Relaxed structures from a DFT study of Ir on Si's site in SiC (P63mc)

They can include metastable forms and reference structures, such as a clean host or a free molecule. Learned potentials proposed many of the starting structures, and made any amorphous part.

A periodic cell (C48IrSi47, charge -1, atomic moments summing to 1.2 μB), relaxed in r2SCAN:
96
Lattice="0 0 10.0772 9.2335 5.3309 0 0 10.6619 0" pbc="T T T"
C 1.54 2.673 1.89
C 4.614 2.664 1.885
C 0 5.333 1.885
C 3.077 5.331 1.889
C 6.147 5.33 1.89
C 1.545 7.99 1.89
C 4.618 7.996 1.885
C 7.692 8.005 1.89
C 3.085 10.66 1.89
C 6.155 10.662 1.889
C 7.689 13.321 1.89
C -0.001 -0.001 2.002
Si 3.073 1.775 2.514
Si 1.538 4.445 2.516
Si 4.612 4.441 2.515
Si 7.684 4.437 2.521
Si 3.08 7.105 2.516
Si 6.156 7.106 2.513
Si 9.231 7.117 2.523
Si 1.546 9.768 2.522
Si 4.618 9.772 2.516
Si 7.693 9.777 2.516
Si 6.152 12.436 2.515
Si 9.232 12.441 2.513
C 3.074 1.775 4.411
C 1.537 4.448 4.41
C 4.612 4.438 4.41
C 7.687 4.438 4.43
C 0 7.109 4.411
C 3.084 7.104 4.41
C 6.157 7.108 4.411
C 9.232 7.116 4.431
C 1.545 9.768 4.431
C 4.621 9.77 4.41
C 7.694 9.781 4.41
C 6.149 12.437 4.41
Si 1.539 2.672 5.037
Si 4.613 2.663 5.038
Si 0 5.335 5.039
Si 3.078 5.33 5.037
Si 6.15 5.329 5.036
Si 1.546 7.992 5.037
Si 4.62 7.995 5.039
Si 7.694 8.005 5.037
Si 3.084 10.658 5.037
Si 6.155 10.663 5.037
Si 7.69 13.324 5.036
Si 0 0 5.053
C 1.542 2.679 6.916
C 4.617 2.666 6.925
C 0.001 5.332 6.925
C 3.079 5.331 6.921
C 6.144 5.329 6.916
C 1.549 7.986 6.917
C 4.618 7.996 6.925
C 7.691 8.01 6.916
C 3.091 10.659 6.916
C 6.156 10.663 6.921
C 7.687 13.318 6.916
C 0 0 6.965
Si 1.571 0.907 7.554
Si 0.001 3.554 7.559
Si 3.082 3.559 7.563
Si 6.158 3.555 7.558
Si 1.544 6.214 7.563
Si 4.612 6.221 7.564
Si 7.666 6.239 7.553
Si 0.003 8.85 7.553
Si 3.079 8.885 7.559
Si 6.153 8.891 7.563
Si 7.694 11.546 7.564
Si 4.623 11.551 7.563
C 1.699 0.981 9.409
C 6.156 3.554 9.449
C 7.533 6.315 9.408
C 0.002 8.698 9.409
C 0.002 3.557 9.451
C 3.095 3.576 9.453
C 1.55 6.194 9.453
C 4.591 6.225 9.454
C 3.082 8.885 9.451
C 6.139 8.907 9.453
C 7.686 11.526 9.454
C 4.645 11.555 9.453
Si 1.551 2.682 10.075
Si 4.617 2.666 10.07
Si 0 5.33 10.07
Si 3.078 5.332 10.076
Si 6.137 5.333 10.075
Ir 9.229 5.329 10.051
Si 1.55 7.978 10.076
Si 4.615 7.997 10.07
Si 7.684 8.015 10.076
Si 3.099 10.664 10.075
Si 6.157 10.662 10.076
Si 7.687 13.311 10.076

A periodic cell (C48IrSi47, charge +1), relaxed in r2SCAN:
96
Lattice="0 0 10.0772 9.2335 5.3309 0 0 10.6619 0" pbc="T T T"
Si 1.543 2.713 0.019
Si 4.614 2.671 0.006
Si 0 5.345 0.005
Si 3.079 5.34 0.006
Si 6.119 5.325 0.018
Si 1.577 7.98 0.018
Si 4.622 8.001 0.004
Si 7.691 8.05 0.019
Si 3.115 10.652 0.019
Si 6.157 10.671 0.006
Si 7.664 13.31 0.018
C 1.541 2.68 1.898
C 4.615 2.672 1.891
C 0.001 5.342 1.89
C 3.078 5.338 1.89
C 6.149 5.338 1.898
C 1.544 7.999 1.897
C 4.62 8.003 1.89
C 7.693 8.012 1.898
C 3.084 10.668 1.897
C 6.156 10.67 1.89
C 7.69 13.33 1.897
C 0 0.008 1.967
Si 3.079 1.785 2.526
Si 4.607 4.446 2.527
Si 7.662 4.432 2.542
Si 1.539 4.459 2.528
Si 3.085 7.11 2.527
Si 6.153 7.117 2.526
Si 9.232 7.151 2.543
Si 1.568 9.763 2.541
Si 4.624 9.777 2.527
Si 7.693 9.791 2.527
Si 6.147 12.441 2.527
Si 9.232 12.445 2.525
C 0 1.789 4.431
C 3.076 1.784 4.417
C 4.612 4.447 4.417
C 7.689 4.448 4.429
C 1.538 4.455 4.417
C 0 7.117 4.416
C 3.082 7.113 4.416
C 6.157 7.115 4.417
C 1.543 9.779 4.429
C 4.621 9.778 4.417
C 7.695 9.787 4.417
C 6.151 12.445 4.417
Si 0 0.007 5.038
Si 1.544 2.681 5.038
Si 4.616 2.673 5.042
Si 0.001 5.341 5.042
Si 3.078 5.339 5.042
Si 6.146 5.339 5.038
Si 1.544 7.996 5.037
Si 4.619 8.003 5.042
Si 7.691 8.013 5.037
Si 3.088 10.67 5.038
Si 6.157 10.67 5.042
Si 7.691 13.327 5.037
C -0.001 0.007 6.944
C 1.541 2.682 6.924
C 4.617 2.673 6.929
C 0 5.34 6.93
C 3.079 5.339 6.928
C 6.148 5.336 6.924
C 1.547 7.999 6.923
C 4.618 8.004 6.929
C 7.693 8.014 6.923
C 3.086 10.666 6.924
C 6.155 10.671 6.928
C 7.688 13.329 6.924
Si 1.558 0.907 7.525
Si 7.676 6.24 7.524
Si 0.002 8.87 7.524
Si 0.002 3.566 7.556
Si 3.082 3.566 7.556
Si 6.154 3.561 7.557
Si 1.542 6.224 7.556
Si 4.613 6.229 7.558
Si 3.083 8.891 7.556
Si 6.154 8.897 7.556
Si 4.622 11.56 7.556
Si 7.694 11.554 7.557
C 1.612 0.938 9.43
C 7.612 6.28 9.428
C 0.003 8.799 9.427
C 0.003 3.57 9.453
C 3.085 3.566 9.451
C 6.154 3.56 9.455
C 1.544 6.219 9.451
C 4.607 6.231 9.453
C 3.086 8.89 9.453
C 6.15 8.902 9.451
C 7.693 11.548 9.453
C 4.623 11.561 9.452
Ir 9.225 5.339 10.068

A periodic cell (C48IrSi47, charge +3), relaxed in r2SCAN:
96
Lattice="0 0 10.0772 9.2335 5.3309 0 0 10.6619 0" pbc="T T T"
Si 1.549 2.727 0.023
Si 4.619 2.674 0.007
Si 0.01 5.348 0.008
Si 3.087 5.341 0.007
Si 6.119 5.321 0.02
Si 1.591 7.973 0.018
Si 4.628 8.009 0.006
Si 7.692 8.065 0.019
Si 3.127 10.651 0.022
Si 6.161 10.676 0.008
Si 7.662 13.313 0.02
C 1.545 2.68 1.896
C 4.614 2.672 1.889
C 0.004 5.344 1.89
C 3.079 5.341 1.887
C 6.146 5.341 1.897
C 9.215 5.324 1.939
C 1.545 8.001 1.895
C 4.623 8.006 1.889
C 7.695 8.011 1.897
C 3.087 10.672 1.895
C 6.158 10.671 1.888
C 7.692 13.325 1.897
Si 0.007 1.838 2.541
Si 3.085 1.788 2.528
Si 4.611 4.447 2.532
Si 1.546 4.461 2.529
Si 0.005 7.114 2.529
Si 3.096 7.112 2.529
Si 6.157 7.121 2.528
Si 1.59 9.759 2.541
Si 4.63 9.781 2.528
Si 7.7 9.798 2.53
Si 6.15 12.443 2.532
Si 7.649 4.424 2.551
C 3.077 1.784 4.413
C 4.611 4.447 4.415
C 7.685 4.446 4.431
C 1.535 4.453 4.414
C 3.078 7.114 4.415
C 6.152 7.112 4.416
C 9.232 7.113 4.42
C 1.537 9.782 4.42
C 4.617 9.778 4.414
C 7.693 9.783 4.415
C 6.149 12.445 4.416
C 9.228 12.447 4.416
Si 1.541 2.677 5.037
Si 4.61 2.671 5.047
Si 3.069 5.335 5.044
Si 6.136 5.338 5.046
Si 9.221 5.331 5.044
Si 1.532 7.99 5.039
Si 4.608 8.004 5.045
Si 7.676 8.007 5.039
Si 3.081 10.671 5.037
Si 6.147 10.667 5.045
Si 9.228 10.665 5.046
Si 7.684 13.321 5.046
C 1.541 2.682 6.92
C 4.617 2.673 6.929
C 0.002 5.341 6.928
C 3.08 5.34 6.925
C 6.148 5.334 6.929
C 9.23 5.336 6.938
C 1.545 8.002 6.927
C 4.62 8.003 6.927
C 7.696 8.01 6.927
C 3.087 10.666 6.92
C 6.157 10.671 6.926
C 7.687 13.33 6.93
Si 1.552 0.903 7.511
Si 7.674 6.231 7.522
Si 9.229 14.203 7.522
Si 3.079 3.563 7.556
Si 6.149 3.558 7.562
Si 1.54 6.219 7.557
Si 4.609 6.228 7.559
Si 3.08 8.89 7.557
Si 6.148 8.898 7.558
Si 9.232 8.894 7.558
Si 7.691 11.55 7.559
Si 4.617 11.559 7.556
C 1.598 0.933 9.414
C 0.005 3.571 9.45
C 3.087 3.562 9.448
C 1.548 6.217 9.448
C 7.632 6.283 9.441
C 0.016 8.813 9.443
C 3.088 8.893 9.449
C 6.15 8.907 9.448
C 4.619 11.565 9.448
C 6.155 3.561 9.455
C 4.614 6.232 9.451
C 7.697 11.551 9.451
Ir 0.006 0.013 10.072

A periodic cell (C48IrSi47, charge +3, atomic moments summing to 1.4 μB), relaxed in r2SCAN:
96
Lattice="0 0 10.0772 9.2335 5.3309 0 0 10.6619 0" pbc="T T T"
Si 1.542 2.726 0.02
Si 4.614 2.663 0.008
Si 0.003 5.336 0.004
Si 3.081 5.335 0.006
Si 6.107 5.31 0.02
Si 1.589 7.966 0.017
Si 4.623 7.996 0.003
Si 7.692 8.054 0.017
Si 3.132 10.633 0.02
Si 6.161 10.661 0.006
Si 7.653 13.296 0.021
C 0.006 0.004 1.931
C 1.543 2.672 1.893
C 4.613 2.664 1.89
C 3.075 5.331 1.885
C 6.147 5.33 1.894
C 1.541 7.99 1.89
C 4.619 7.993 1.885
C 7.689 8.002 1.89
C 3.085 10.662 1.892
C 6.154 10.66 1.885
C 9.232 10.666 1.886
C 7.69 13.32 1.895
Si 3.082 1.779 2.526
Si 4.606 4.439 2.528
Si 7.649 4.417 2.541
Si 1.539 4.455 2.527
Si 0 7.104 2.525
Si 3.089 7.102 2.526
Si 6.152 7.111 2.525
Si 9.232 7.165 2.539
Si 1.588 9.744 2.539
Si 4.628 9.768 2.526
Si 7.695 9.787 2.526
Si 6.147 12.432 2.528
C 0 1.779 4.418
C 3.077 1.777 4.414
C 1.536 4.444 4.414
C 4.614 4.44 4.414
C 7.694 4.443 4.422
C 3.079 7.106 4.411
C 6.153 7.107 4.411
C 1.54 9.773 4.418
C 4.617 9.771 4.413
C 7.693 9.777 4.412
C 6.152 12.438 4.415
C 9.231 12.438 4.412
Si 1.544 2.671 5.033
Si 4.615 2.665 5.042
Si 3.074 5.33 5.039
Si 6.142 5.334 5.035
Si 9.231 5.331 5.034
Si 1.537 7.984 5.032
Si 4.612 7.996 5.039
Si 7.682 8.002 5.032
Si 3.084 10.665 5.033
Si 6.152 10.661 5.039
Si 9.23 10.659 5.039
Si 7.691 13.315 5.035
C 0.002 0.001 6.933
C 1.542 2.674 6.925
C 4.618 2.666 6.928
C 0.002 5.332 6.923
C 3.079 5.333 6.923
C 6.15 5.328 6.925
C 1.547 7.994 6.918
C 4.619 7.997 6.922
C 7.696 8.005 6.919
C 3.087 10.66 6.924
C 6.158 10.662 6.923
C 7.69 13.324 6.925
Si 1.556 0.898 7.504
Si 1.54 6.215 7.548
Si 4.611 6.223 7.55
Si 7.68 6.231 7.506
Si 0.004 8.867 7.506
Si 6.152 8.888 7.548
Si 3.085 3.56 7.551
Si 6.154 3.553 7.553
Si 3.082 8.881 7.55
Si 9.232 8.89 7.55
Si 7.695 11.543 7.55
Si 4.625 11.553 7.551
C 1.599 0.924 9.436
C 0 3.562 9.445
C 3.084 3.558 9.446
C 1.539 6.217 9.442
C 4.609 6.223 9.444
C 7.63 6.253 9.428
C 3.085 8.881 9.444
C 6.152 8.888 9.442
C 7.694 11.542 9.445
C 4.621 11.554 9.446
C 9.229 14.145 9.428
C 6.151 3.551 9.45
Ir 0.003 0.003 10.061

A periodic cell (C48IrSi47, charge -3, atomic moments summing to 1.2 μB), relaxed in r2SCAN:
96
Lattice="0 0 10.0772 9.2335 5.3309 0 0 10.6619 0" pbc="T T T"
Si 6.202 5.322 0.003
Si 7.71 13.372 0.004
Ir 9.194 5.311 0.099
C 1.545 2.678 1.89
C 4.614 2.665 1.885
C 0.001 5.333 1.884
C 3.076 5.333 1.888
C 6.139 5.335 1.895
C 1.546 7.991 1.891
C 4.62 7.998 1.884
C 7.694 8.005 1.889
C 3.091 10.661 1.89
C 6.155 10.661 1.888
C 7.69 13.31 1.897
C 0.015 10.67 2.148
Si 0.005 1.776 2.523
Si 3.068 1.773 2.511
Si 1.54 4.442 2.506
Si 4.614 4.447 2.512
Si 7.706 4.449 2.465
Si 3.08 7.106 2.509
Si 6.159 7.102 2.51
Si 1.541 9.778 2.524
Si 4.617 9.775 2.507
Si 7.692 9.775 2.509
Si 6.156 12.436 2.512
Si 9.229 12.444 2.512
C 3.067 1.771 4.412
C 4.601 4.433 4.407
C 7.664 4.426 4.416
C 1.534 4.451 4.407
C 3.086 7.101 4.407
C 6.159 7.105 4.411
C 9.23 7.133 4.435
C 1.56 9.758 4.436
C 4.623 9.766 4.408
C 7.693 9.784 4.407
C 6.14 12.432 4.407
C 9.232 12.444 4.413
Si 1.529 2.673 5.041
Si 4.606 2.66 5.039
Si 3.076 5.329 5.037
Si 6.152 5.316 5.032
Si 9.225 5.325 5.018
Si 1.55 7.995 5.04
Si 4.624 7.991 5.039
Si 7.699 8.006 5.038
Si 3.081 10.649 5.042
Si 6.154 10.663 5.037
Si 9.232 10.671 5.039
Si 7.679 13.333 5.034
C -0.001 0 6.917
C 1.538 2.681 6.914
C 4.614 2.663 6.924
C -0.001 5.338 6.926
C 3.079 5.331 6.923
C 6.141 5.325 6.907
C 1.554 7.986 6.911
C 4.622 7.992 6.926
C 7.693 8.015 6.91
C 3.092 10.654 6.914
C 6.157 10.664 6.923
C 7.684 13.319 6.908
Si 7.679 6.23 7.549
Si 1.556 0.898 7.567
Si 0 3.555 7.558
Si 3.075 3.553 7.572
Si 6.157 3.555 7.556
Si 1.543 6.222 7.57
Si 4.621 6.216 7.576
Si 0.002 8.867 7.551
Si 3.079 8.884 7.559
Si 6.159 8.887 7.569
Si 4.615 11.548 7.572
Si 7.694 11.556 7.577
C 1.705 0.985 9.382
C 6.145 3.547 9.441
C 0.001 3.564 9.449
C 7.534 6.313 9.368
C 0.001 8.7 9.37
C 3.087 8.882 9.449
C 3.088 3.579 9.458
C 1.552 6.2 9.457
C 4.604 6.215 9.463
C 6.144 8.907 9.456
C 4.643 11.546 9.459
C 7.684 11.543 9.464
Si 1.541 2.653 10.067
Si 4.615 2.664 10.065
Si 3.083 5.335 10.074
Si 1.532 8.002 10.068
Si 4.62 7.99 10.067
Si 7.696 7.987 10.067
Si 3.068 10.671 10.067
Si 6.162 10.665 10.074
Si 9.23 10.668 10.067

A periodic cell (C48IrSi47, charge -2, atomic moments summing to 1.8 μB), relaxed in r2SCAN:
96
Lattice="0 0 10.0772 9.2335 5.3309 0 0 10.6619 0" pbc="T T T"
Ir -0.001 0.002 0.102
C 1.541 2.674 1.89
C 4.615 2.665 1.883
C -0.001 5.334 1.883
C 3.077 5.332 1.886
C 6.148 5.329 1.889
C 1.544 7.992 1.89
C 4.619 7.995 1.883
C 7.693 8.004 1.89
C 3.086 10.66 1.89
C 6.156 10.661 1.886
C 7.689 13.322 1.889
C 0 0 2.139
Si 3.071 1.774 2.511
Si 1.538 4.444 2.511
Si 4.614 4.442 2.511
Si 7.689 4.44 2.529
Si 3.077 7.107 2.511
Si 6.16 7.104 2.511
Si 9.232 7.112 2.529
Si 1.542 9.771 2.53
Si 4.617 9.773 2.511
Si 7.693 9.773 2.511
Si 6.153 12.437 2.511
Si 9.232 12.445 2.511
C -0.001 1.803 4.437
C 3.073 1.775 4.411
C 4.606 4.437 4.406
C 7.671 4.429 4.437
C 1.537 4.453 4.407
C 3.086 7.104 4.407
C 6.16 7.104 4.411
C 1.561 9.76 4.437
C 4.625 9.767 4.407
C 7.694 9.783 4.407
C 6.145 12.433 4.406
C 9.232 12.445 4.411
Si 0 0 5.025
Si 1.535 2.677 5.038
Si 4.611 2.663 5.037
Si -0.001 5.339 5.037
Si 3.078 5.332 5.035
Si 6.148 5.321 5.04
Si 1.55 7.995 5.039
Si 4.624 7.992 5.036
Si 7.699 8.006 5.039
Si 3.086 10.653 5.038
Si 6.156 10.661 5.035
Si 7.682 13.326 5.04
C 0.001 0.001 6.92
C 1.542 2.681 6.912
C 4.615 2.664 6.924
C 0 5.335 6.924
C 3.077 5.333 6.92
C 6.142 5.327 6.913
C 1.55 7.988 6.913
C 4.62 7.994 6.924
C 7.693 8.01 6.912
C 3.092 10.657 6.912
C 6.156 10.661 6.921
C 7.684 13.317 6.913
Si 1.556 0.898 7.55
Si 7.681 6.228 7.549
Si 0.001 8.869 7.549
Si 0.001 3.554 7.556
Si 3.078 3.557 7.565
Si 6.158 3.555 7.556
Si 1.541 6.221 7.565
Si 4.617 6.218 7.566
Si 3.079 8.886 7.556
Si 6.158 8.885 7.565
Si 4.619 11.549 7.565
Si 7.694 11.55 7.566
C 1.683 0.972 9.382
C 0.002 3.558 9.448
C 6.154 3.553 9.448
C 7.552 6.303 9.38
C 0.002 8.721 9.38
C 3.082 8.885 9.448
C 3.091 3.574 9.454
C 1.549 6.2 9.454
C 4.595 6.223 9.455
C 6.143 8.904 9.454
C 7.686 11.53 9.455
C 4.641 11.552 9.454
Si 1.542 2.66 10.07
Si 4.616 2.665 10.067
Si 0 5.33 10.067
Si 3.077 5.333 10.073
Si 6.161 5.337 10.068
Si 1.534 7.998 10.07
Si 4.615 7.997 10.067
Si 7.693 7.991 10.07
Si 3.075 10.668 10.07
Si 6.157 10.661 10.073
Si 7.703 13.329 10.068

A periodic cell (C48IrSi47, atomic moments summing to 0.6 μB), relaxed in r2SCAN:
96
Lattice="0 0 10.0772 9.2335 5.3309 0 0 10.6619 0" pbc="T T T"
Si 1.562 2.703 0.008
Si 3.079 5.34 0.001
Si 6.125 5.319 0.006
Si 1.556 7.975 0.006
Si 7.687 8.022 0.005
Si 3.12 10.664 0.008
Si 6.162 10.657 0.001
Si 7.668 13.304 0.007
C 1.545 2.677 1.893
C 4.616 2.665 1.885
C 0.002 5.333 1.886
C 3.078 5.335 1.888
C 6.149 5.329 1.891
C 1.542 7.997 1.891
C 4.619 7.997 1.886
C 7.697 7.999 1.89
C 3.09 10.662 1.893
C 6.159 10.66 1.888
C 7.689 13.321 1.892
C 0.006 0.003 1.978
Si 0.007 1.798 2.533
Si 3.078 1.778 2.518
Si 1.541 4.45 2.52
Si 4.61 4.44 2.519
Si 7.68 4.433 2.523
Si 3.082 7.107 2.519
Si 6.155 7.106 2.516
Si 1.56 9.768 2.534
Si 4.623 9.771 2.52
Si 7.695 9.777 2.519
Si 6.15 12.434 2.52
Si 9.231 12.439 2.517
C 0 1.782 4.428
C 3.076 1.776 4.412
C 1.537 4.448 4.412
C 4.609 4.439 4.41
C 7.687 4.439 4.427
C 3.078 7.108 4.412
C 6.154 7.106 4.411
C 1.542 9.772 4.429
C 4.62 9.77 4.412
C 7.694 9.775 4.411
C 6.148 12.435 4.411
C 9.231 12.439 4.412
Si 1.541 2.673 5.035
Si 4.614 2.664 5.038
Si 3.076 5.332 5.036
Si 6.147 5.328 5.034
Si 9.232 5.331 5.046
Si 1.54 7.992 5.036
Si 4.617 7.995 5.038
Si 7.691 8 5.036
Si 3.085 10.661 5.036
Si 6.156 10.66 5.036
Si 9.232 10.663 5.038
Si 7.687 13.321 5.034
C 1.542 2.679 6.917
C 4.614 2.664 6.925
C 3.076 5.333 6.921
C 6.141 5.326 6.916
C 1.542 7.989 6.92
C 4.614 7.996 6.925
C 7.689 8.004 6.92
C 3.09 10.659 6.917
C 6.155 10.66 6.921
C 9.231 10.66 6.925
C 7.682 13.317 6.916
C 0.003 0.002 6.957
Si 1.572 0.909 7.542
Si 7.666 6.228 7.533
Si 9.225 14.187 7.535
Si 0 3.553 7.557
Si 3.081 3.561 7.558
Si 6.152 3.552 7.555
Si 1.538 6.215 7.556
Si 4.609 6.221 7.559
Si 3.077 8.886 7.557
Si 6.151 8.887 7.556
Si 7.691 11.543 7.559
Si 4.624 11.55 7.558
C 1.694 0.982 9.418
C 1.54 6.207 9.449
C 7.569 6.263 9.416
C 6.145 8.892 9.449
C 4.644 11.55 9.45
C 9.206 14.081 9.417
C 6.149 14.211 9.45
C 0.004 3.554 9.453
C 3.093 3.58 9.45
C 4.598 6.226 9.452
C 3.079 8.889 9.453
C 7.689 11.53 9.452
Ir 0.02 10.671 10.035
Si 4.615 2.665 10.073
Si 4.614 7.994 10.075
Si 9.23 10.662 10.075

A periodic cell (C48IrSi47, charge +2, atomic moments summing to 0.7 μB), relaxed in r2SCAN:
96
Lattice="0 0 10.0772 9.2335 5.3309 0 0 10.6619 0" pbc="T T T"
Si 1.545 2.722 0.024
Si 4.616 2.673 0.01
Si 0.006 5.348 0.01
Si 3.084 5.34 0.01
Si 6.118 5.321 0.021
Si 1.588 7.976 0.022
Si 4.627 8.005 0.009
Si 7.693 8.06 0.022
Si 3.123 10.651 0.024
Si 6.159 10.674 0.01
Si 7.66 13.312 0.022
C 1.544 2.68 1.898
C 4.615 2.673 1.893
C 0.003 5.343 1.893
C 3.078 5.34 1.891
C 6.146 5.34 1.898
C 1.545 8 1.899
C 4.622 8.005 1.892
C 7.694 8.011 1.899
C 3.086 10.671 1.898
C 6.157 10.671 1.892
C 7.691 13.327 1.899
C 9.222 5.329 1.951
Si 0.003 1.83 2.542
Si 3.082 1.787 2.53
Si 4.608 4.447 2.533
Si 7.651 4.426 2.549
Si 1.542 4.46 2.531
Si 0.001 7.114 2.53
Si 3.091 7.111 2.532
Si 6.154 7.119 2.53
Si 1.58 9.761 2.543
Si 4.627 9.779 2.531
Si 7.696 9.795 2.532
Si 6.148 12.442 2.533
C 0 1.785 4.425
C 3.076 1.784 4.418
C 4.612 4.447 4.419
C 7.687 4.447 4.432
C 1.537 4.454 4.419
C 3.08 7.115 4.419
C 6.154 7.114 4.419
C 1.539 9.781 4.426
C 4.619 9.779 4.418
C 7.694 9.785 4.42
C 6.15 12.445 4.419
C 9.23 12.448 4.419
Si 1.543 2.679 5.039
Si 4.614 2.672 5.046
Si 3.075 5.338 5.045
Si 6.142 5.339 5.043
Si 9.227 5.335 5.042
Si 1.538 7.994 5.04
Si 4.615 8.004 5.045
Si 7.684 8.009 5.039
Si 3.085 10.671 5.039
Si 6.152 10.669 5.045
Si 9.232 10.669 5.045
Si 7.688 13.325 5.044
C 1.541 2.682 6.924
C 4.616 2.673 6.932
C 0.001 5.341 6.931
C 3.079 5.339 6.929
C 6.147 5.335 6.929
C 9.231 5.337 6.942
C 1.545 8.001 6.929
C 4.619 8.004 6.931
C 7.695 8.012 6.928
C 3.086 10.666 6.924
C 6.157 10.671 6.929
C 7.687 13.33 6.931
Si 1.556 0.905 7.516
Si 7.675 6.235 7.522
Si 9.232 14.203 7.523
Si 0.001 3.566 7.558
Si 3.081 3.565 7.557
Si 6.151 3.559 7.56
Si 1.541 6.221 7.559
Si 4.611 6.229 7.56
Si 3.082 8.891 7.558
Si 6.152 8.898 7.558
Si 4.62 11.56 7.557
Si 7.693 11.551 7.559
C 1.602 0.935 9.422
C 7.625 6.283 9.437
C 0.012 8.808 9.441
C 0.005 3.572 9.453
C 3.085 3.563 9.452
C 6.154 3.561 9.456
C 1.547 6.219 9.452
C 4.611 6.232 9.454
C 3.089 8.893 9.453
C 6.151 8.905 9.452
C 4.62 11.564 9.452
C 7.696 11.55 9.454
Ir 0 0.009 10.069

A periodic cell (C48IrSi47, charge -1, atomic moments summing to 1.2 μB), relaxed in r2SCAN:
96
Lattice="0 0 10.0772 9.2335 5.3309 0 0 10.6619 0" pbc="T T T"
Si 4.622 2.671 0
Si 0.002 5.321 0.003
Si 3.086 5.333 0
Si 6.158 5.332 0.001
Si 4.613 8.003 0.002
Si 3.07 10.669 0.004
Si 7.697 13.321 0.003
C 1.684 2.755 1.838
C 7.564 8.04 1.819
C 9.201 15.855 1.826
C 0.002 5.325 1.891
C 6.147 5.325 1.887
C 3.091 5.354 1.885
C 1.537 7.979 1.884
C 4.594 8.005 1.888
C 3.072 10.667 1.893
C 6.139 10.669 1.885
C 4.641 13.327 1.885
C 7.689 13.303 1.888
Si 3.1 1.791 2.523
Si 4.614 4.442 2.514
Si 1.561 4.457 2.523
Si 3.077 7.113 2.516
Si 6.137 7.102 2.517
Ir 9.232 7.108 2.492
Si 1.536 9.755 2.518
Si 4.607 9.773 2.517
Si 7.68 9.781 2.515
Si 6.158 12.435 2.516
Si 9.227 12.432 2.517
Si 7.679 15.088 2.52
C 3.082 1.78 4.419
C 1.544 4.443 4.419
C 4.616 4.441 4.411
C -0.001 7.104 4.413
C 3.078 7.111 4.41
C 6.152 7.109 4.413
C 1.533 9.771 4.413
C 4.613 9.774 4.414
C 7.692 9.768 4.412
C 6.158 12.436 4.41
C 7.693 15.098 4.414
C 0.005 1.775 4.586
Si 0.002 5.324 5.036
Si 3.079 5.333 5.035
Si 6.159 5.332 5.033
Si 1.539 7.995 5.034
Si 4.616 7.997 5.035
Si 3.072 10.665 5.036
Si 6.156 10.66 5.033
Si 4.62 13.326 5.035
Si 7.695 13.325 5.036
Si 1.541 2.665 5.063
Si 9.228 5.332 5.059
Si 7.697 7.989 5.058
C 0.001 5.328 6.924
C 3.084 5.336 6.921
C 6.155 5.33 6.921
C 1.539 7.99 6.921
C 4.611 8 6.923
C 7.681 8.005 6.948
C 0.001 10.644 6.949
C 3.076 10.663 6.925
C 6.152 10.664 6.921
C 4.624 13.329 6.921
C 7.695 13.319 6.923
C 1.558 2.675 6.952
Si 1.539 0.89 7.564
Si 0.004 3.553 7.563
Si 3.094 3.562 7.561
Si 1.543 6.215 7.556
Si 4.621 6.224 7.556
Si 7.694 6.218 7.556
Si 0.001 8.872 7.56
Si 3.074 8.886 7.557
Si 6.146 8.892 7.559
Si 7.695 11.545 7.557
Si 4.615 11.554 7.556
Si 6.162 14.216 7.556
C 3.103 3.568 9.436
C 4.622 6.228 9.45
C 7.689 6.216 9.441
C 0.001 8.862 9.438
C 6.137 8.897 9.437
C 6.165 14.217 9.45
C 1.54 0.891 9.453
C 0.004 3.554 9.451
C 1.542 6.214 9.451
C 3.072 8.89 9.453
C 7.696 11.543 9.452
C 4.614 11.556 9.451
Si 1.551 2.673 10.075
Si 1.535 7.992 10.075
Si 7.687 7.995 10.056
Si 6.15 10.662 10.075
Si 9.226 15.987 10.059

A periodic cell (C48IrSi47, charge +1), relaxed in r2SCAN:
96
Lattice="0 0 10.0772 9.2335 5.3309 0 0 10.6619 0" pbc="T T T"
C 1.605 2.703 1.847
C 7.615 8.042 1.845
C 0 10.574 1.847
C 4.622 2.669 1.877
C 0 5.336 1.88
C 3.084 5.334 1.877
C 6.152 5.328 1.884
C 1.54 7.985 1.876
C 4.604 8 1.877
C 3.082 10.659 1.879
C 6.146 10.67 1.876
C 7.692 13.315 1.878
Si 4.612 4.44 2.518
Si 1.542 4.481 2.527
Si 3.077 7.107 2.517
Si 6.117 7.095 2.525
Ir 9.228 7.108 2.496
Si 1.571 9.747 2.525
Si 4.618 9.77 2.514
Si 7.687 9.815 2.525
Si 3.113 12.422 2.526
Si 6.155 12.439 2.517
Si 9.231 12.442 2.515
Si 7.665 15.078 2.526
C 1.542 4.447 4.411
C 4.616 4.442 4.408
C 0 7.108 4.407
C 3.078 7.107 4.406
C 6.149 7.108 4.411
C 1.542 9.767 4.41
C 4.617 9.773 4.406
C 7.691 9.779 4.41
C 3.084 12.438 4.41
C 6.155 12.439 4.406
C 7.691 15.098 4.411
C 9.232 7.107 4.496
Si 1.566 2.68 5.047
Si 0 5.335 5.037
Si 3.083 5.335 5.036
Si 6.153 5.329 5.037
Si 1.541 7.99 5.035
Si 4.611 7.999 5.035
Si 7.668 8.012 5.047
Si 0.001 10.631 5.047
Si 3.082 10.659 5.037
Si 6.151 10.666 5.035
Si 4.623 13.33 5.036
Si 7.694 13.321 5.035
C 1.543 2.667 6.928
C 0.001 5.333 6.919
C 3.08 5.333 6.92
C 6.155 5.33 6.92
C 1.541 7.994 6.919
C 4.614 7.996 6.92
C 7.692 7.999 6.929
C 0.001 10.657 6.929
C 3.08 10.661 6.919
C 6.155 10.664 6.919
C 4.62 13.327 6.92
C 7.694 13.325 6.92
Si 0.001 3.561 7.544
Si 3.088 3.559 7.546
Si 7.691 6.216 7.544
Si 0.002 8.874 7.545
Si 6.147 8.891 7.545
Si 1.546 11.547 7.544
Si 1.541 6.219 7.551
Si 4.619 6.221 7.551
Si 3.078 8.884 7.551
Si 7.695 11.549 7.551
Si 4.618 11.552 7.551
Si 6.159 14.215 7.551
C 0.001 3.558 9.439
C 3.09 3.561 9.44
C 6.158 3.555 9.447
C 1.54 6.218 9.445
C 4.619 6.221 9.447
C 7.692 6.218 9.439
C 0 8.871 9.438
C 3.077 8.887 9.445
C 6.144 8.892 9.438
C 1.543 11.548 9.439
C 7.696 11.548 9.445
C 4.616 11.552 9.445
Si 1.544 2.668 10.021
Si 7.686 8.001 10.021
Si 0 10.652 10.022
Si 0 5.334 10.067
Si 3.079 5.335 10.066
Si 6.153 5.329 10.069
Si 1.542 7.993 10.065
Si 4.612 7.996 10.067
Si 3.08 10.66 10.067
Si 6.154 10.667 10.065
Si 4.621 13.326 10.066
Si 7.692 13.323 10.067
